Relaxed structures: C2/m Pt3Si(110) on F-43m BeS(110)

4 cells of Pt3Si(110) on 6 of BeS(110), with [1-11] along [001]; the film is strained by +1.0% and −4.2% in the plane and +2.0% along its normal. The learned potential PET-MAD placed the film on the substrate, for up to three pairs of terminations. DFT then relaxed up to 6 Å on each side of the interface, with the rest of the substrate held and the rest of the film rigid, and the same atoms of each slab alone.

The interface (66 Be, 72 Pt, 66 S and 24 Si atoms), relaxed in r2SCAN+rVV10:
228
Lattice="0 9.7294 0 -10.3196 0 0 0 0 44.8" pbc="T T F"
S -8.602 3.59 6.802
S -5.162 3.59 6.802
S -1.722 3.59 6.802
S -8.602 8.455 6.802
S -5.162 8.455 6.802
S -1.722 8.455 6.802
Be -6.882 4.526 7.293
Be -3.442 4.526 7.293
Be -0.002 4.526 7.293
Be -6.882 9.39 7.293
Be -3.442 9.39 7.293
Be -0.002 9.39 7.293
S -10.318 1.22 8.61
S -6.878 1.22 8.61
S -3.438 1.22 8.61
Be -8.598 2.434 8.552
Be -5.158 2.434 8.552
Be -1.718 2.434 8.552
S -10.318 6.085 8.61
S -6.878 6.085 8.61
S -3.438 6.085 8.61
Be -8.598 7.299 8.552
Be -5.158 7.299 8.552
Be -1.718 7.299 8.552
S -8.599 3.641 10.308
S -5.159 3.641 10.308
S -1.72 3.641 10.308
Be -6.879 4.861 10.338
Be -3.439 4.861 10.338
Be 0.001 4.861 10.338
S -8.599 8.506 10.308
S -5.159 8.506 10.308
S -1.72 8.506 10.308
Be -6.879 9.726 10.338
Be -3.439 9.726 10.338
Be 0.001 9.726 10.338
S -6.88 1.216 12.031
S -3.44 1.216 12.031
S 0 1.216 12.031
Be -8.6 2.432 12.031
Be -5.16 2.432 12.031
Be -1.72 2.432 12.031
S -6.88 6.081 12.031
S -3.44 6.081 12.031
S 0 6.081 12.031
Be -8.6 7.297 12.031
Be -5.16 7.297 12.031
Be -1.72 7.297 12.031
Be -6.88 0 13.751
Be -3.44 0 13.751
Be 0 0 13.751
S -8.6 3.649 13.751
S -5.16 3.649 13.751
S -1.72 3.649 13.751
Be -6.88 4.865 13.751
Be -3.44 4.865 13.751
Be 0 4.865 13.751
S -8.6 8.513 13.751
S -5.16 8.513 13.751
S -1.72 8.513 13.751
S -6.88 1.216 15.471
S -3.44 1.216 15.471
S 0 1.216 15.471
Be -8.6 2.432 15.471
Be -5.16 2.432 15.471
Be -1.72 2.432 15.471
S -6.88 6.081 15.471
S -3.44 6.081 15.471
S 0 6.081 15.471
Be -8.6 7.297 15.471
Be -5.16 7.297 15.471
Be -1.72 7.297 15.471
Be -6.88 0 17.191
Be -3.44 0 17.191
Be 0 0 17.191
S -8.6 3.649 17.191
S -5.16 3.649 17.191
S -1.72 3.649 17.191
Be -6.88 4.865 17.191
Be -3.44 4.865 17.191
Be 0 4.865 17.191
S -8.6 8.513 17.191
S -5.16 8.513 17.191
S -1.72 8.513 17.191
S -6.88 1.216 18.911
S -3.44 1.216 18.911
S 0 1.216 18.911
Be -8.6 2.432 18.911
Be -5.16 2.432 18.911
Be -1.72 2.432 18.911
S -6.88 6.081 18.911
S -3.44 6.081 18.911
S 0 6.081 18.911
Be -8.6 7.297 18.911
Be -5.16 7.297 18.911
Be -1.72 7.297 18.911
Be -6.879 0.002 20.639
S -8.6 3.642 20.624
S -5.163 3.663 20.595
S -1.705 3.666 20.629
Be -10.304 4.87 20.634
Be -6.884 4.87 20.65
Be -3.441 4.866 20.634
S -8.592 8.518 20.62
S -5.166 8.511 20.639
S -1.72 8.513 20.601
Be -3.435 9.722 20.602
Be -0.004 9.726 20.646
S -3.406 1.295 22.278
Be -8.634 2.336 22.278
Be -5.174 2.409 22.26
S -10.287 6.119 22.34
S -3.46 6.097 22.34
Be -1.723 7.223 22.251
Be -8.569 7.297 22.328
S -6.874 1.227 22.352
S -0.028 1.183 22.402
Be -1.676 2.473 22.361
S -6.888 6.051 22.429
Be -5.167 7.26 22.351
Be -3.38 9.62 23.7
S -8.71 3.578 23.918
S -5.128 3.65 23.884
S -1.734 8.48 23.87
S -1.726 3.83 23.975
Be -6.945 4.626 24.037
S -8.518 8.573 23.964
S -5.101 8.632 23.955
Be -10.234 4.938 24.071
Be -3.505 4.934 24.108
Be -6.821 0.088 24.16
Be -0.052 9.645 24.159
Pt -4.686 2.831 26.027
Pt -9.694 2.951 25.999
Pt -7.347 7.766 26.021
Pt -2.074 7.794 26.062
Pt -1.249 0.888 26.322
Pt -2.037 3.487 26.336
Pt -3.82 5.687 26.343
Pt -9.197 5.763 26.27
Pt -4.699 8.385 26.302
Pt -9.853 8.477 26.339
Pt -6.53 0.877 26.372
Pt -7.163 3.71 26.36
Si -3.595 0.839 26.501
Si -8.817 0.884 26.547
Si -1.139 5.72 26.529
Si -6.154 5.844 26.473
Si -3.127 4.339 28.382
Si -8.3 4.418 28.363
Pt -2.88 9.231 28.431
Si -0.556 9.241 28.365
Si -5.72 9.251 28.381
Pt -9.879 1.721 28.531
Pt -4.717 1.701 28.51
Pt -5.429 4.409 28.451
Pt -0.283 4.378 28.474
Pt -7.305 6.576 28.499
Pt -2.136 6.557 28.547
Pt -8.022 9.267 28.498
Pt -2.136 2.237 28.885
Pt -7.29 2.3 28.903
Pt -9.867 7.13 28.919
Pt -4.718 7.136 28.874
Pt -7.363 4.675 30.593
Pt -2.207 4.662 30.6
Pt -9.951 9.535 30.596
Pt -4.784 9.533 30.596
Pt -7.355 0.372 31.022
Pt -2.195 0.372 31.022
Pt -9.935 5.237 31.022
Pt -4.775 5.237 31.022
Pt -9.207 2.549 31.079
Pt -4.048 2.549 31.079
Si -6.351 2.564 31.098
Si -1.191 2.564 31.098
Si -8.931 7.429 31.098
Pt -6.628 7.414 31.079
Si -3.771 7.429 31.098
Pt -1.468 7.414 31.079
Si -8.395 1.136 33.068
Si -3.235 1.136 33.068
Pt -5.538 1.152 33.086
Pt -0.378 1.152 33.086
Pt -7.389 3.327 33.143
Pt -2.229 3.327 33.143
Pt -8.118 6.016 33.086
Si -5.815 6.001 33.068
Pt -2.958 6.016 33.086
Si -0.655 6.001 33.068
Pt -9.969 8.191 33.143
Pt -4.809 8.191 33.143
Pt -9.96 3.89 33.572
Pt -4.801 3.89 33.572
Pt -7.381 8.755 33.572
Pt -2.221 8.755 33.572
Pt -7.428 1.379 35.228
Pt -2.269 1.379 35.228
Pt -10.008 6.244 35.228
Pt -4.849 6.244 35.228
Pt -10.001 1.977 35.622
Pt -4.841 1.977 35.622
Pt -7.421 6.842 35.622
Pt -2.261 6.842 35.622
Pt -6.698 4.085 35.704
Pt -1.539 4.085 35.704
Pt -9.278 8.95 35.704
Pt -4.119 8.95 35.704
Si -9.005 4.154 35.816
Si -3.845 4.154 35.816
Si -6.425 9.019 35.816
Si -1.265 9.019 35.816
Pt -8.23 2.703 37.722
Pt -3.07 2.703 37.722
Pt -5.65 7.568 37.722
Pt -0.49 7.568 37.722
Si -5.901 2.719 37.825
Si -0.742 2.719 37.825
Pt -10.051 4.854 37.834
Pt -4.891 4.854 37.834
Si -8.481 7.584 37.825
Si -3.321 7.584 37.825
Pt -7.471 9.719 37.834
Pt -2.312 9.719 37.834
Pt -10.073 0.638 38.017
Pt -4.914 0.638 38.017
Pt -7.494 5.503 38.017
Pt -2.334 5.503 38.017

The strained slab of C2/m Pt3Si(110) alone (72 Pt and 24 Si atoms), relaxed in r2SCAN+rVV10:
96
Lattice="0 9.7294 0 -10.3196 0 0 0 0 25.6" pbc="T T F"
Pt -9.807 3.135 6.843
Pt -4.647 3.135 6.843
Pt -7.228 8 6.843
Pt -2.068 8 6.843
Si -8.858 1.032 7.011
Si -3.699 1.032 7.011
Pt -7.253 3.762 7.017
Pt -2.094 3.762 7.017
Si -6.279 5.897 7.011
Si -1.119 5.897 7.011
Pt -9.834 8.626 7.017
Pt -4.674 8.626 7.017
Pt -6.526 1.052 7.17
Pt -1.366 1.052 7.17
Pt -9.106 5.917 7.17
Pt -3.946 5.917 7.17
Si -8.289 4.455 9.031
Si -3.129 4.455 9.031
Si -5.709 9.32 9.031
Si -0.55 9.32 9.031
Pt -9.877 1.777 9.24
Pt -4.717 1.776 9.24
Pt -5.444 4.501 9.173
Pt -0.284 4.501 9.173
Pt -7.297 6.641 9.24
Pt -2.137 6.641 9.24
Pt -8.024 9.366 9.173
Pt -2.864 9.366 9.173
Pt -7.297 2.347 9.639
Pt -2.137 2.347 9.639
Pt -9.877 7.212 9.639
Pt -4.717 7.212 9.639
Pt -7.352 4.714 11.29
Pt -2.192 4.714 11.29
Pt -9.932 9.579 11.29
Pt -4.772 9.579 11.29
Pt -7.34 0.409 11.736
Pt -2.18 0.409 11.736
Pt -9.919 5.273 11.736
Pt -4.76 5.273 11.736
Pt -9.192 2.585 11.793
Si -6.335 2.6 11.812
Pt -4.032 2.585 11.793
Si -1.176 2.6 11.812
Pt -6.612 7.45 11.793
Pt -1.452 7.45 11.793
Si -8.915 7.465 11.812
Si -3.756 7.465 11.812
Si -8.379 1.172 13.782
Pt -5.523 1.188 13.8
Si -3.22 1.172 13.782
Pt -0.363 1.188 13.8
Si -5.799 6.037 13.782
Si -0.64 6.037 13.782
Pt -8.102 6.053 13.8
Pt -2.943 6.053 13.8
Pt -7.374 3.363 13.857
Pt -2.214 3.363 13.857
Pt -9.954 8.227 13.857
Pt -4.794 8.227 13.857
Pt -9.945 3.926 14.286
Pt -4.785 3.926 14.286
Pt -7.365 8.791 14.286
Pt -2.205 8.791 14.286
Pt -7.413 1.415 15.942
Pt -2.253 1.415 15.942
Pt -9.993 6.28 15.942
Pt -4.833 6.28 15.942
Pt -9.985 2.013 16.336
Pt -4.825 2.013 16.336
Pt -7.405 6.878 16.336
Pt -2.245 6.878 16.336
Pt -6.683 4.121 16.418
Pt -1.523 4.121 16.418
Pt -9.263 8.986 16.418
Pt -4.103 8.986 16.418
Si -8.989 4.19 16.53
Si -3.829 4.19 16.53
Si -6.409 9.055 16.53
Si -1.249 9.055 16.53
Pt -8.214 2.74 18.436
Pt -3.054 2.74 18.436
Pt -5.634 7.604 18.436
Pt -0.474 7.604 18.436
Pt -7.456 0.025 18.548
Pt -2.296 0.025 18.548
Si -5.886 2.755 18.539
Si -0.726 2.755 18.539
Pt -10.036 4.89 18.548
Pt -4.876 4.89 18.548
Si -8.466 7.62 18.539
Si -3.306 7.62 18.539
Pt -10.058 0.674 18.731
Pt -4.898 0.674 18.731
Pt -7.478 5.539 18.731
Pt -2.318 5.539 18.731

The interface (66 Be, 72 Pt, 66 S and 24 Si atoms), relaxed in r2SCAN+rVV10:
228
Lattice="0 9.7294 0 -10.3196 0 0 0 0 44.8" pbc="T T F"
S -8.602 3.59 6.809
S -5.162 3.59 6.809
S -1.722 3.59 6.809
S -8.602 8.455 6.809
S -5.162 8.455 6.809
S -1.722 8.455 6.809
Be -6.882 4.526 7.301
Be -3.442 4.526 7.301
Be -0.002 4.526 7.301
Be -6.882 9.39 7.301
Be -3.442 9.39 7.301
Be -0.002 9.39 7.301
S -10.318 1.22 8.617
S -6.878 1.22 8.617
S -3.438 1.22 8.617
Be -8.598 2.434 8.559
Be -5.158 2.434 8.559
Be -1.718 2.434 8.559
S -10.318 6.085 8.617
S -6.878 6.085 8.617
S -3.438 6.085 8.617
Be -8.598 7.299 8.559
Be -5.158 7.299 8.559
Be -1.718 7.299 8.559
S -8.599 3.641 10.315
S -5.159 3.641 10.315
S -1.72 3.641 10.315
Be -6.879 4.861 10.346
Be -3.439 4.861 10.346
Be 0.001 4.861 10.346
S -8.599 8.506 10.315
S -5.159 8.506 10.315
S -1.72 8.506 10.315
Be -6.879 9.726 10.346
Be -3.439 9.726 10.346
Be 0.001 9.726 10.346
S -6.88 1.216 12.039
S -3.44 1.216 12.039
S 0 1.216 12.039
Be -8.6 2.432 12.039
Be -5.16 2.432 12.039
Be -1.72 2.432 12.039
S -6.88 6.081 12.039
S -3.44 6.081 12.039
S 0 6.081 12.039
Be -8.6 7.297 12.039
Be -5.16 7.297 12.039
Be -1.72 7.297 12.039
Be -6.88 0 13.759
Be -3.44 0 13.759
Be 0 0 13.759
S -8.6 3.649 13.759
S -5.16 3.649 13.759
S -1.72 3.649 13.759
Be -6.88 4.865 13.759
Be -3.44 4.865 13.759
Be 0 4.865 13.759
S -8.6 8.513 13.759
S -5.16 8.513 13.759
S -1.72 8.513 13.759
S -6.88 1.216 15.479
S -3.44 1.216 15.479
S 0 1.216 15.479
Be -8.6 2.432 15.479
Be -5.16 2.432 15.479
Be -1.72 2.432 15.479
S -6.88 6.081 15.479
S -3.44 6.081 15.479
S 0 6.081 15.479
Be -8.6 7.297 15.479
Be -5.16 7.297 15.479
Be -1.72 7.297 15.479
Be -6.88 0 17.199
Be -3.44 0 17.199
Be 0 0 17.199
S -8.6 3.649 17.199
S -5.16 3.649 17.199
S -1.72 3.649 17.199
Be -6.88 4.865 17.199
Be -3.44 4.865 17.199
Be 0 4.865 17.199
S -8.6 8.513 17.199
S -5.16 8.513 17.199
S -1.72 8.513 17.199
S -6.88 1.216 18.919
S -3.44 1.216 18.919
S 0 1.216 18.919
Be -8.6 2.432 18.919
Be -5.16 2.432 18.919
Be -1.72 2.432 18.919
S -6.88 6.081 18.919
S -3.44 6.081 18.919
S 0 6.081 18.919
Be -8.6 7.297 18.919
Be -5.16 7.297 18.919
Be -1.72 7.297 18.919
Be 0 0.001 20.65
S -8.6 3.64 20.631
S -5.176 3.667 20.637
S -1.717 3.661 20.603
Be -6.897 4.869 20.643
Be -3.439 4.865 20.642
S -8.608 8.515 20.628
S -5.161 8.511 20.607
S -1.714 8.509 20.646
Be -3.446 9.719 20.608
Be -10.317 4.869 20.661
Be -6.876 9.724 20.654
S -3.478 1.295 22.277
Be -8.566 2.335 22.286
Be -1.707 2.404 22.266
S -3.423 6.092 22.349
Be -5.158 7.227 22.262
Be -8.635 7.288 22.334
S -6.852 1.181 22.408
S -0.005 1.221 22.369
Be -5.206 2.471 22.369
S -10.315 6.041 22.445
S -6.914 6.116 22.352
Be -1.714 7.25 22.352
Be -3.506 9.63 23.706
S -8.497 3.572 23.928
S -1.76 3.632 23.895
S -5.144 8.483 23.883
S -1.788 8.633 23.942
S -5.159 3.832 23.988
S -8.675 8.568 23.968
Be -10.266 4.611 24.078
Be -6.976 4.93 24.08
Be -3.372 4.923 24.113
Be -0.062 0.067 24.178
Be -6.83 9.647 24.169
Pt -2.213 2.761 26.013
Pt -7.568 2.867 25.986
Pt -9.864 7.755 26.017
Pt -4.832 7.709 26.055
Pt -2.208 8.286 26.233
Pt -4.884 3.424 26.312
Pt -8.036 5.7 26.327
Pt -7.364 8.43 26.327
Pt -5.628 0.804 26.368
Pt -0.406 0.752 26.445
Pt -10.088 3.716 26.417
Pt -3.082 5.599 26.38
Si -0.763 5.821 26.436
Si -3.287 0.716 26.504
Si -8.437 0.791 26.547
Si -5.776 5.618 26.532
Pt -9.971 6.541 28.433
Pt -7.386 1.698 28.478
Pt -2.244 1.66 28.455
Si -9.007 4.407 28.549
Pt -4.813 6.537 28.503
Si -6.439 9.242 28.472
Si -3.84 4.372 28.551
Pt -4.109 9.263 28.61
Pt -6.683 4.405 28.664
Pt -1.526 4.413 28.678
Pt -2.234 7.162 28.746
Pt -9.233 9.295 28.727
Si -1.235 9.271 28.66
Pt -9.99 2.268 28.807
Pt -4.82 2.262 28.789
Pt -7.414 7.123 28.824
Pt -7.401 0.293 30.831
Pt -2.253 0.286 30.827
Si -5.877 2.998 30.816
Pt -3 3.032 30.795
Si -0.713 3.016 30.815
Pt -8.164 3.054 30.791
Pt -4.827 5.144 30.832
Pt -9.985 5.163 30.814
Si -8.451 7.871 30.823
Pt -5.57 7.919 30.793
Si -3.288 7.859 30.803
Pt -0.422 7.897 30.79
Pt -9.979 0.866 31.247
Pt -4.819 0.866 31.247
Pt -7.399 5.731 31.247
Pt -2.239 5.731 31.247
Pt -10.037 3.238 32.949
Pt -4.877 3.238 32.949
Pt -7.457 8.102 32.949
Pt -2.297 8.102 32.949
Si -9.032 1.117 33.442
Pt -6.728 1.102 33.424
Si -3.872 1.117 33.442
Pt -1.569 1.102 33.424
Pt -7.456 3.79 33.367
Pt -2.296 3.79 33.367
Pt -9.308 5.967 33.424
Si -6.452 5.982 33.442
Pt -4.148 5.967 33.424
Si -1.292 5.982 33.442
Pt -10.036 8.655 33.367
Pt -4.876 8.655 33.367
Pt -10.054 1.87 35.447
Pt -4.894 1.87 35.447
Pt -5.628 4.554 35.39
Pt -0.469 4.554 35.39
Pt -7.474 6.735 35.447
Pt -2.315 6.735 35.447
Pt -8.208 9.419 35.39
Pt -3.049 9.419 35.39
Si -8.481 4.597 35.539
Si -3.321 4.597 35.539
Si -5.901 9.462 35.539
Si -0.742 9.462 35.539
Pt -7.489 2.489 35.816
Pt -2.329 2.489 35.816
Pt -10.069 7.354 35.816
Pt -4.909 7.354 35.816
Pt -10.057 0.056 37.71
Pt -4.897 0.056 37.71
Pt -7.477 4.92 37.71
Pt -2.318 4.92 37.71
Pt -7.465 0.672 37.888
Pt -2.305 0.672 37.888
Pt -9.328 2.822 37.944
Pt -4.168 2.822 37.944
Pt -10.045 5.537 37.888
Pt -4.885 5.537 37.888
Pt -6.748 7.687 37.944
Pt -1.588 7.687 37.944
Si -6.457 2.797 38.01
Si -1.298 2.797 38.01
Si -9.037 7.661 38.01
Si -3.878 7.661 38.01

The strained slab of C2/m Pt3Si(110) alone (72 Pt and 24 Si atoms), relaxed in r2SCAN+rVV10:
96
Lattice="0 9.7294 0 -10.3196 0 0 0 0 25.6" pbc="T T F"
Pt -9.992 3.794 6.842
Pt -4.832 3.794 6.847
Pt -7.412 8.659 6.844
Pt -2.252 8.658 6.844
Si -8.343 1.071 6.946
Si -3.183 1.071 6.947
Si -5.763 5.936 6.946
Si -0.603 5.936 6.946
Pt -5.506 1.069 7.028
Pt -0.347 1.069 7.028
Pt -7.401 3.238 7.014
Pt -2.241 3.238 7.016
Pt -8.086 5.934 7.027
Pt -2.927 5.933 7.029
Pt -9.981 8.103 7.015
Pt -4.821 8.102 7.016
Si -8.85 4.304 8.834
Si -3.69 4.304 8.84
Si -6.27 9.169 8.838
Si -1.109 9.169 8.837
Pt -7.318 1.515 9.17
Pt -2.158 1.514 9.171
Pt -9.898 6.379 9.17
Pt -4.738 6.379 9.171
Pt -9.922 2.286 9.454
Pt -4.762 2.285 9.455
Pt -6.625 4.419 9.546
Pt -1.465 4.419 9.546
Pt -7.342 7.15 9.455
Pt -2.182 7.15 9.455
Pt -9.205 9.284 9.547
Pt -4.045 9.284 9.546
Si -5.851 3.023 11.46
Si -0.691 3.023 11.459
Pt -8.168 3.055 11.48
Pt -3.007 3.055 11.479
Si -8.431 7.888 11.459
Pt -5.587 7.92 11.48
Si -3.271 7.888 11.459
Pt -0.428 7.92 11.479
Pt -7.418 0.329 11.616
Pt -2.259 0.329 11.616
Pt -9.998 5.194 11.616
Pt -4.838 5.193 11.616
Pt -9.993 0.881 11.951
Pt -4.833 0.881 11.951
Pt -7.413 5.746 11.951
Pt -2.254 5.746 11.951
Pt -10.051 3.253 13.654
Pt -4.891 3.253 13.654
Pt -7.471 8.118 13.654
Pt -2.311 8.118 13.654
Si -9.046 1.132 14.147
Pt -6.743 1.117 14.128
Si -3.886 1.132 14.147
Pt -1.583 1.117 14.128
Pt -7.47 3.805 14.072
Pt -2.311 3.805 14.072
Pt -9.323 5.982 14.128
Si -6.466 5.997 14.147
Pt -4.163 5.982 14.128
Si -1.307 5.997 14.147
Pt -10.05 8.67 14.072
Pt -4.891 8.67 14.072
Pt -5.643 4.569 16.094
Pt -0.483 4.569 16.094
Pt -8.223 9.434 16.094
Pt -3.063 9.434 16.094
Pt -10.069 1.885 16.151
Pt -4.909 1.885 16.151
Si -8.496 4.612 16.244
Si -3.336 4.612 16.244
Pt -7.489 6.75 16.151
Pt -2.329 6.75 16.151
Si -5.916 9.477 16.244
Si -0.756 9.477 16.244
Pt -7.504 2.504 16.521
Pt -2.344 2.504 16.521
Pt -10.084 7.369 16.521
Pt -4.924 7.369 16.521
Pt -10.072 0.071 18.415
Pt -4.912 0.071 18.415
Pt -7.492 4.936 18.415
Pt -2.332 4.936 18.415
Pt -7.48 0.687 18.593
Pt -2.32 0.687 18.593
Pt -9.343 2.838 18.649
Pt -4.183 2.838 18.649
Pt -10.06 5.552 18.593
Pt -4.9 5.552 18.593
Pt -6.763 7.702 18.649
Pt -1.603 7.702 18.649
Si -6.472 2.812 18.715
Si -1.312 2.812 18.715
Si -9.052 7.677 18.715
Si -3.892 7.677 18.715
